Relaxed crystal structures

Rb2AgVTe2Se2 (Fdd2), relaxed in r2SCAN+rVV10:
{"group": "Fdd2", "cell": {"a": 13.7, "b": 25.806, "c": 6.073}, "sites": [["V", "8a", 0, 0, 0], ["Ag", "8a", 0, 0, 0.5043], ["Rb", "16b", -0.0163, 0.317, 0.0387], ["Te", "16b", 0.0878, 0.0684, 0.2253], ["Se", "16b", -0.1141, 0.0435, -0.2025]]}

RbAgHfTe3 (Cmcm), relaxed in r2SCAN+rVV10:
{"group": "Cmcm", "cell": {"a": 4.203, "b": 15.923, "c": 11.153}, "sites": [["Hf", "4a", 0, 0, 0], ["Rb", "4c", 0, 0.7543, 0.25], ["Ag", "4c", 0, 0.455, 0.25], ["Te", "8f", 0, 0.3741, 0.0349], ["Te", "4c", 0, 0.0673, 0.25]]}

La3AgSb2Te2 (I212121), relaxed in r2SCAN+rVV10:
{"group": "I2_12_12_1", "cell": {"a": 9.563, "b": 10.243, "c": 9.966}, "sites": [["La", "4a", 0.3687, 0, 0.25], ["La", "4b", 0.25, 0.333, 0], ["La", "4c", 0, 0.25, 0.3881], ["Ag", "4a", 0.8698, 0, 0.25], ["Sb", "8d", 0.0779, 0.067, 0.0702], ["Te", "8d", 0.3323, 0.3172, 0.3207]]}

Ba2AgPb2AsTe3 (P-6m2), relaxed in r2SCAN+rVV10:
{"group": "P-6m2", "cell": {"a": 4.644, "c": 16.324}, "sites": [["Ag", "1c", "1/3", "2/3", 0], ["As", "1e", "2/3", "1/3", 0], ["Ba", "2g", 0, 0, 0.1359], ["Te", "2h", "1/3", "2/3", 0.2677], ["Pb", "2i", "2/3", "1/3", 0.3819], ["Te", "1b", 0, 0, 0.5]]}

Rb2AgPbBiTe4 (P3m1), relaxed in r2SCAN+rVV10:
{"group": "P3m1", "cell": {"a": 4.663, "c": 17.312}, "sites": [["Ag", "1b", "1/3", "2/3", 0], ["Te", "1c", "2/3", "1/3", -0.0008], ["Rb", "1a", 0, 0, 0.1501], ["Te", "1b", "1/3", "2/3", 0.2896], ["Pb", "1c", "2/3", "1/3", 0.3824], ["Te", "1a", 0, 0, 0.5086], ["Bi", "1b", "1/3", "2/3", 0.6073], ["Te", "1c", "2/3", "1/3", 0.7057], ["Rb", "1a", 0, 0, 0.8498]]}

Cs2AgSbTe4 (Fddd), relaxed in r2SCAN+rVV10:
{"group": "Fddd", "origin": 1, "cell": {"a": 6.914, "b": 14.424, "c": 27.31}, "sites": [["Sb", "8a", 0, 0, 0], ["Ag", "8b", 0, 0, 0.5], ["Cs", "16g", 0, 0, 0.3193], ["Te", "32h", 0.2327, 0.109, 0.0562]]}

Tl2Ag2HfTe4 (P42/mcm), relaxed in r2SCAN+rVV10:
{"group": "P4_2/mcm", "cell": {"a": 6.304, "c": 14.655}, "sites": [["Hf", "2b", 0, 0, 0.25], ["Ag", "4e", 0, 0.5, 0.25], ["Tl", "4i", 0.2276, 0.2276, 0], ["Te", "8o", 0.2437, 0.2437, 0.3648]]}

Tl2Ag2TiTe4 (P42/mcm), relaxed in r2SCAN+rVV10:
{"group": "P4_2/mcm", "cell": {"a": 6.238, "c": 14.548}, "sites": [["Ti", "2b", 0, 0, 0.25], ["Ag", "4e", 0, 0.5, 0.25], ["Tl", "4i", 0.2326, 0.2326, 0], ["Te", "8o", 0.2349, 0.2349, 0.3637]]}

Tl2AgAuHfTe4 (Pccm), relaxed in r2SCAN:
{"group": "Pccm", "cell": {"a": 6.44, "b": 6.22, "c": 14.877}, "sites": [["Hf", "2e", 0, 0, 0.25], ["Ag", "2f", 0.5, 0, 0.25], ["Au", "2g", 0, 0.5, 0.25], ["Tl", "4q", 0.214, 0.2296, 0], ["Te", "8r", 0.2422, 0.2456, 0.3628]]}

Tl2Ag2TiTe4 (P42/mcm), relaxed in r2SCAN:
{"group": "P4_2/mcm", "cell": {"a": 6.336, "c": 14.719}, "sites": [["Ti", "2b", 0, 0, 0.25], ["Ag", "4e", 0, 0.5, 0.25], ["Tl", "4i", 0.2244, 0.2244, 0], ["Te", "8o", 0.2323, 0.2323, 0.3615]]}

Ag2In2TiTe4 (P42/mcm), relaxed in r2SCAN+rVV10:
{"group": "P4_2/mcm", "cell": {"a": 6.208, "c": 14.621}, "sites": [["Ti", "2b", 0, 0, 0.25], ["Ag", "4e", 0, 0.5, 0.25], ["In", "4i", 0.2195, 0.2195, 0], ["Te", "8o", 0.2341, 0.2341, 0.3645]]}

Tl4Ag3AuTi2Te8 (P222), relaxed in r2SCAN+rVV10:
{"group": "P222", "cell": {"a": 6.252, "b": 6.165, "c": 14.559}, "sites": [["Ti", "1a", 0, 0, 0], ["Ti", "1d", 0, 0, 0.5], ["Ag", "1b", 0.5, 0, 0], ["Au", "1c", 0, 0.5, 0], ["Ag", "1f", 0.5, 0, 0.5], ["Ag", "1g", 0, 0.5, 0.5], ["Tl", "4u", 0.2299, 0.7641, 0.2491], ["Te", "4u", 0.2359, 0.2389, 0.1131], ["Te", "4u", 0.2354, 0.2353, 0.3858]]}
